Relaxed structures from a DFT study of the reaction Ge2H6(g) → GeH3* + GeH3* (dissociative adsorption; the two halves go to facing atoms of two dimer rows) at whichever two nearby dimer atoms give the lowest path (bare Ge and bare Ge) on clean Si(001)-2×1, with its top layer of Ge

They can include metastable forms and reference structures, such as a clean host or a free molecule. Learned potentials proposed many of the starting structures, and made any amorphous part.

A slab (Ge18H38Si96), relaxed in r2SCAN+rVV10 with the first 64 atoms held:
152
Lattice="15.3748 0 0 0 15.3748 0 0 0 27.5" pbc="T T F"
H 1.922 0.789 6
H 5.766 0.789 6
H 9.609 0.789 6
H 13.453 0.789 6
H 1.922 3.055 6
H 5.766 3.055 6
H 9.609 3.055 6
H 13.453 3.055 6
H 1.922 4.633 6
H 5.766 4.633 6
H 9.609 4.633 6
H 13.453 4.633 6
H 1.922 6.899 6
H 5.766 6.899 6
H 9.609 6.899 6
H 13.453 6.899 6
H 1.922 8.476 6
H 5.766 8.476 6
H 9.609 8.476 6
H 13.453 8.476 6
H 1.922 10.742 6
H 5.766 10.742 6
H 9.609 10.742 6
H 13.453 10.742 6
H 1.922 12.32 6
H 5.766 12.32 6
H 9.609 12.32 6
H 13.453 12.32 6
H 1.922 14.586 6
H 5.766 14.586 6
H 9.609 14.586 6
H 13.453 14.586 6
Si 1.922 1.922 6.968
Si 5.766 1.922 6.968
Si 9.609 1.922 6.968
Si 13.453 1.922 6.968
Si 1.922 5.766 6.968
Si 5.766 5.766 6.968
Si 9.609 5.766 6.968
Si 13.453 5.766 6.968
Si 1.922 9.609 6.968
Si 5.766 9.609 6.968
Si 9.609 9.609 6.968
Si 13.453 9.609 6.968
Si 1.922 13.453 6.968
Si 5.766 13.453 6.968
Si 9.609 13.453 6.968
Si 13.453 13.453 6.968
Si 0 1.922 8.327
Si 3.844 1.922 8.327
Si 7.687 1.922 8.327
Si 11.531 1.922 8.327
Si 0 5.766 8.327
Si 3.844 5.766 8.327
Si 7.687 5.766 8.327
Si 11.531 5.766 8.327
Si 0 9.609 8.327
Si 3.844 9.609 8.327
Si 7.687 9.609 8.327
Si 11.531 9.609 8.327
Si 0 13.453 8.327
Si 3.844 13.453 8.327
Si 7.687 13.453 8.327
Si 11.531 13.453 8.327
Si 3.895 0 9.684
Si 7.677 0 9.686
Si 11.582 0 9.686
Si 15.36 0 9.687
Si 3.86 3.844 9.686
Si 7.636 3.842 9.684
Si 11.545 3.841 9.68
Si 15.328 3.842 9.682
Si 3.896 7.687 9.687
Si 7.665 7.687 9.68
Si 11.575 7.687 9.682
Si 15.362 7.687 9.685
Si 3.861 11.53 9.685
Si 7.636 11.533 9.684
Si 11.545 11.534 9.679
Si 15.328 11.533 9.682
Si 1.945 -0.001 10.964
Si 9.635 0 10.971
Si 1.901 3.844 10.965
Si 9.59 3.84 10.959
Si 1.945 7.687 10.967
Si 9.622 7.687 10.955
Si 1.901 11.531 10.964
Si 9.59 11.535 10.958
Si 5.79 0 11.119
Si 13.474 0 11.126
Si 5.743 3.85 11.125
Si 13.43 3.836 11.111
Si 5.788 7.688 11.127
Si 13.47 7.688 11.113
Si 5.743 11.526 11.125
Si 13.43 11.539 11.111
Si 1.921 1.922 12.3
Si 9.604 1.925 12.306
Si 1.921 5.765 12.304
Si 9.566 5.761 12.275
Si 1.922 9.61 12.304
Si 9.567 9.614 12.274
Si 9.604 13.45 12.306
Si 1.922 13.452 12.302
Si 5.762 1.923 12.513
Si 13.449 1.924 12.521
Si 5.779 5.766 12.53
Si 13.464 5.759 12.5
Si 5.779 9.609 12.528
Si 13.464 9.615 12.5
Si 5.762 13.453 12.513
Si 13.449 13.45 12.522
Si 11.44 5.797 13.725
Si 11.44 9.579 13.725
Si 3.769 1.796 13.793
Si 11.452 1.789 13.804
Si 0.073 2.049 13.794
Si 7.753 2.049 13.796
Si 0.072 5.631 13.797
Si 7.786 5.684 13.797
Si 3.774 5.898 13.794
Si 3.774 9.481 13.793
Si 0.072 9.74 13.795
Si 7.787 9.69 13.795
Si 0.073 13.321 13.795
Si 7.753 13.325 13.796
Si 3.77 13.583 13.795
Si 11.452 13.587 13.805
Ge 8.613 0 14.605
Ge 2.913 3.848 14.605
Ge 10.527 3.803 14.631
Ge 0.925 7.686 14.604
Ge 2.913 11.53 14.605
Ge 10.526 11.573 14.631
Ge 0.935 15.373 14.603
Ge 8.287 7.689 15.012
Ge 10.788 7.688 15.032
Ge 3.317 0.003 15.407
Ge 10.997 0.001 15.41
Ge 0.528 3.839 15.41
Ge 8.15 3.857 15.399
Ge 3.307 7.69 15.406
Ge 0.528 11.531 15.41
Ge 8.148 11.516 15.398
H 13.398 7.701 16.962
Ge 11.884 7.687 17.183
Ge 7.58 7.705 17.325
H 6.06 7.806 17.413
H 8.038 6.423 18.014
H 11.509 6.435 17.97
H 8.205 8.897 18.045
H 11.49 8.925 17.982

A slab (Ge18H38Si96), relaxed in r2SCAN+rVV10 with the first 64 atoms held:
152
Lattice="15.3748 0 0 0 15.3748 0 0 0 27.5" pbc="T T F"
H 1.922 0.789 6
H 5.766 0.789 6
H 9.609 0.789 6
H 13.453 0.789 6
H 1.922 3.055 6
H 5.766 3.055 6
H 9.609 3.055 6
H 13.453 3.055 6
H 1.922 4.633 6
H 5.766 4.633 6
H 9.609 4.633 6
H 13.453 4.633 6
H 1.922 6.899 6
H 5.766 6.899 6
H 9.609 6.899 6
H 13.453 6.899 6
H 1.922 8.476 6
H 5.766 8.476 6
H 9.609 8.476 6
H 13.453 8.476 6
H 1.922 10.742 6
H 5.766 10.742 6
H 9.609 10.742 6
H 13.453 10.742 6
H 1.922 12.32 6
H 5.766 12.32 6
H 9.609 12.32 6
H 13.453 12.32 6
H 1.922 14.586 6
H 5.766 14.586 6
H 9.609 14.586 6
H 13.453 14.586 6
Si 1.922 1.922 6.968
Si 5.766 1.922 6.968
Si 9.609 1.922 6.968
Si 13.453 1.922 6.968
Si 1.922 5.766 6.968
Si 5.766 5.766 6.968
Si 9.609 5.766 6.968
Si 13.453 5.766 6.968
Si 1.922 9.609 6.968
Si 5.766 9.609 6.968
Si 9.609 9.609 6.968
Si 13.453 9.609 6.968
Si 1.922 13.453 6.968
Si 5.766 13.453 6.968
Si 9.609 13.453 6.968
Si 13.453 13.453 6.968
Si 0 1.922 8.327
Si 3.844 1.922 8.327
Si 7.687 1.922 8.327
Si 11.531 1.922 8.327
Si 0 5.766 8.327
Si 3.844 5.766 8.327
Si 7.687 5.766 8.327
Si 11.531 5.766 8.327
Si 0 9.609 8.327
Si 3.844 9.609 8.327
Si 7.687 9.609 8.327
Si 11.531 9.609 8.327
Si 0 13.453 8.327
Si 3.844 13.453 8.327
Si 7.687 13.453 8.327
Si 11.531 13.453 8.327
Si 3.895 0 9.685
Si 7.677 0 9.687
Si 11.581 0 9.687
Si 15.36 0 9.687
Si 3.861 3.844 9.685
Si 7.638 3.842 9.684
Si 11.547 3.84 9.68
Si 15.329 3.843 9.683
Si 3.896 7.687 9.687
Si 7.664 7.687 9.679
Si 11.575 7.688 9.681
Si 15.363 7.688 9.685
Si 3.861 11.531 9.686
Si 7.637 11.533 9.685
Si 11.545 11.534 9.681
Si 15.327 11.532 9.683
Si 1.945 0.001 10.965
Si 9.635 -0.001 10.973
Si 1.902 3.845 10.966
Si 9.592 3.836 10.958
Si 1.946 7.688 10.968
Si 9.622 7.687 10.952
Si 1.901 11.531 10.965
Si 9.59 11.534 10.962
Si 5.791 0 11.121
Si 13.475 0.001 11.125
Si 5.744 3.847 11.124
Si 13.431 3.838 11.113
Si 5.788 7.687 11.127
Si 13.471 7.689 11.113
Si 5.744 11.526 11.125
Si 13.429 11.538 11.113
Si 1.922 1.923 12.302
Si 9.605 1.923 12.309
Si 1.924 5.765 12.305
Si 9.572 5.759 12.268
Si 1.921 9.61 12.306
Si 9.567 9.611 12.275
Si 9.605 13.449 12.31
Si 1.921 13.453 12.3
Si 5.764 1.922 12.516
Si 13.45 1.925 12.521
Si 5.781 5.764 12.527
Si 13.466 5.763 12.501
Si 5.78 9.609 12.528
Si 13.463 9.613 12.503
Si 5.764 13.452 12.516
Si 13.45 13.452 12.522
Si 11.44 5.804 13.725
Si 11.437 9.577 13.729
Si 3.77 1.794 13.795
Si 11.455 1.792 13.806
Si 7.755 2.049 13.802
Si 0.073 2.054 13.796
Si 0.075 5.637 13.797
Si 7.792 5.681 13.785
Si 3.777 5.896 13.795
Si 3.776 9.479 13.794
Si 0.072 9.741 13.799
Si 7.786 9.688 13.796
Si 0.074 13.324 13.794
Si 7.755 13.323 13.803
Si 3.768 13.581 13.794
Si 11.455 13.59 13.807
Ge 0.934 0.002 14.604
Ge 8.616 -0.001 14.608
Ge 2.913 3.848 14.607
Ge 10.533 3.808 14.628
Ge 0.932 7.69 14.608
Ge 2.91 11.528 14.605
Ge 10.531 11.576 14.628
Ge 8.276 7.681 15.009
Ge 10.778 7.689 15.042
Ge 3.316 0 15.409
Ge 11 0.004 15.414
Ge 0.526 3.845 15.412
Ge 8.158 3.864 15.397
Ge 3.316 7.688 15.409
Ge 0.525 11.534 15.412
Ge 8.157 11.511 15.401
H 13.404 7.869 16.928
Ge 11.907 7.667 17.176
H 6.312 6.54 17.344
Ge 7.399 7.607 17.268
H 6.799 8.957 17.648
H 11.701 6.325 17.872
H 11.399 8.792 18.072
H 8.5 7.259 18.267

A slab (Ge18H38Si96), relaxed in r2SCAN+rVV10 with the first 64 atoms held:
152
Lattice="15.3748 0 0 0 15.3748 0 0 0 27.5" pbc="T T F"
H 1.922 0.789 6
H 5.766 0.789 6
H 9.609 0.789 6
H 13.453 0.789 6
H 1.922 3.055 6
H 5.766 3.055 6
H 9.609 3.055 6
H 13.453 3.055 6
H 1.922 4.633 6
H 5.766 4.633 6
H 9.609 4.633 6
H 13.453 4.633 6
H 1.922 6.899 6
H 5.766 6.899 6
H 9.609 6.899 6
H 13.453 6.899 6
H 1.922 8.476 6
H 5.766 8.476 6
H 9.609 8.476 6
H 13.453 8.476 6
H 1.922 10.742 6
H 5.766 10.742 6
H 9.609 10.742 6
H 13.453 10.742 6
H 1.922 12.32 6
H 5.766 12.32 6
H 9.609 12.32 6
H 13.453 12.32 6
H 1.922 14.586 6
H 5.766 14.586 6
H 9.609 14.586 6
H 13.453 14.586 6
Si 1.922 1.922 6.968
Si 5.766 1.922 6.968
Si 9.609 1.922 6.968
Si 13.453 1.922 6.968
Si 1.922 5.766 6.968
Si 5.766 5.766 6.968
Si 9.609 5.766 6.968
Si 13.453 5.766 6.968
Si 1.922 9.609 6.968
Si 5.766 9.609 6.968
Si 9.609 9.609 6.968
Si 13.453 9.609 6.968
Si 1.922 13.453 6.968
Si 5.766 13.453 6.968
Si 9.609 13.453 6.968
Si 13.453 13.453 6.968
Si 0 1.922 8.327
Si 3.844 1.922 8.327
Si 7.687 1.922 8.327
Si 11.531 1.922 8.327
Si 0 5.766 8.327
Si 3.844 5.766 8.327
Si 7.687 5.766 8.327
Si 11.531 5.766 8.327
Si 0 9.609 8.327
Si 3.844 9.609 8.327
Si 7.687 9.609 8.327
Si 11.531 9.609 8.327
Si 0 13.453 8.327
Si 3.844 13.453 8.327
Si 7.687 13.453 8.327
Si 11.531 13.453 8.327
Si 3.895 0 9.684
Si 7.676 0 9.686
Si 11.582 0 9.686
Si 15.359 0 9.687
Si 3.861 3.845 9.686
Si 7.636 3.842 9.684
Si 11.544 3.841 9.679
Si 15.328 3.843 9.682
Si 3.896 7.687 9.687
Si 7.664 7.687 9.679
Si 11.576 7.687 9.681
Si 15.363 7.687 9.685
Si 3.861 11.53 9.686
Si 7.636 11.533 9.684
Si 11.545 11.534 9.679
Si 15.328 11.532 9.682
Si 1.944 0 10.964
Si 9.635 0 10.971
Si 1.901 3.845 10.964
Si 9.59 3.84 10.959
Si 1.946 7.688 10.968
Si 9.622 7.687 10.951
Si 1.901 11.53 10.964
Si 9.59 11.535 10.958
Si 5.79 0 11.12
Si 13.474 0 11.125
Si 5.744 3.85 11.126
Si 13.429 3.836 11.11
Si 5.788 7.687 11.128
Si 13.471 7.688 11.112
Si 5.744 11.526 11.126
Si 13.429 11.539 11.11
Si 1.92 1.923 12.3
Si 9.603 1.924 12.306
Si 1.922 5.765 12.305
Si 9.567 5.763 12.272
Si 1.922 9.61 12.305
Si 9.568 9.613 12.27
Si 1.92 13.452 12.3
Si 9.603 13.45 12.306
Si 5.762 1.923 12.515
Si 13.448 1.924 12.52
Si 5.781 5.766 12.532
Si 13.463 5.76 12.498
Si 5.781 9.609 12.53
Si 13.463 9.615 12.498
Si 5.762 13.453 12.515
Si 13.448 13.451 12.521
Si 11.439 5.8 13.723
Si 11.438 9.575 13.722
Si 3.767 1.796 13.793
Si 11.453 1.788 13.803
Si 0.072 2.05 13.793
Si 7.754 2.048 13.798
Si 0.07 5.63 13.796
Si 7.79 5.687 13.797
Si 3.775 5.897 13.796
Si 3.775 9.481 13.795
Si 0.07 9.74 13.795
Si 7.791 9.687 13.794
Si 0.072 13.321 13.794
Si 7.753 13.326 13.798
Si 3.768 13.583 13.794
Si 11.452 13.587 13.804
Ge 8.614 -0.001 14.609
Ge 2.909 3.848 14.606
Ge 10.53 3.804 14.626
Ge 0.923 7.685 14.601
Ge 2.909 11.53 14.606
Ge 10.528 11.572 14.626
Ge 0.934 15.373 14.602
Ge 8.295 7.688 15.015
Ge 10.799 7.688 15.041
Ge 3.315 0.002 15.407
Ge 10.999 0.001 15.412
Ge 0.523 3.84 15.41
Ge 8.156 3.859 15.397
Ge 3.303 7.689 15.406
Ge 0.524 11.531 15.411
Ge 8.153 11.513 15.396
Ge 11.953 7.69 17.173
H 12.841 6.451 17.265
Ge 7.519 7.711 17.306
H 5.995 7.807 17.32
H 12.835 8.934 17.266
H 7.947 6.433 18.021
H 8.103 8.91 18.045
H 10.975 7.687 18.343
